Relaxed structures: Im-3m Mo(100) on Fm-3m NbC(100)

1 cell of Mo(100) on 1 of NbC(100), with [010] along [011]; the film is strained by +0.5% and +0.5% in the plane and −0.2% along its normal. The learned potential PET-MAD placed the film on the substrate, for up to three pairs of terminations. DFT then relaxed up to 6 Å on each side of the interface, with the rest of the substrate held and the rest of the film rigid, and the same atoms of each slab alone.

The interface (C6Mo8Nb6), relaxed in r2SCAN+rVV10:
20
Lattice="3.1643 0 0 0 3.1643 0 0 0 38.4" pbc="T T F"
C 0.004 0 7.194
Nb 1.586 1.584 7.411
Nb 0.002 0 9.531
C 1.584 1.581 9.476
C 0 0 11.728
Nb 1.582 1.582 11.728
Nb 3.163 0.002 13.928
C 1.581 1.584 13.959
C 3.164 0.001 16.2
Nb 1.581 1.582 16.215
Nb 3.164 0.001 18.388
C 1.581 1.583 18.392
Mo 1.582 1.583 20.46
Mo 3.163 0 21.923
Mo 1.581 1.583 23.521
Mo 3.163 0.001 25.044
Mo 1.58 1.583 26.638
Mo 0 0.002 28.164
Mo 1.583 1.583 29.82
Mo 0.008 0.006 31.16

The strained slab of Im-3m Mo(100) alone (Mo8), relaxed in r2SCAN+rVV10:
8
Lattice="3.1643 0 0 0 3.1643 0 0 0 24" pbc="T T F"
Mo 1.584 1.586 6.707
Mo 3.161 0.001 8.065
Mo 1.579 1.583 9.691
Mo 3.16 0.001 11.203
Mo 1.577 1.583 12.797
Mo 3.162 0.002 14.323
Mo 1.581 1.584 15.979
Mo 0.005 0.006 17.319
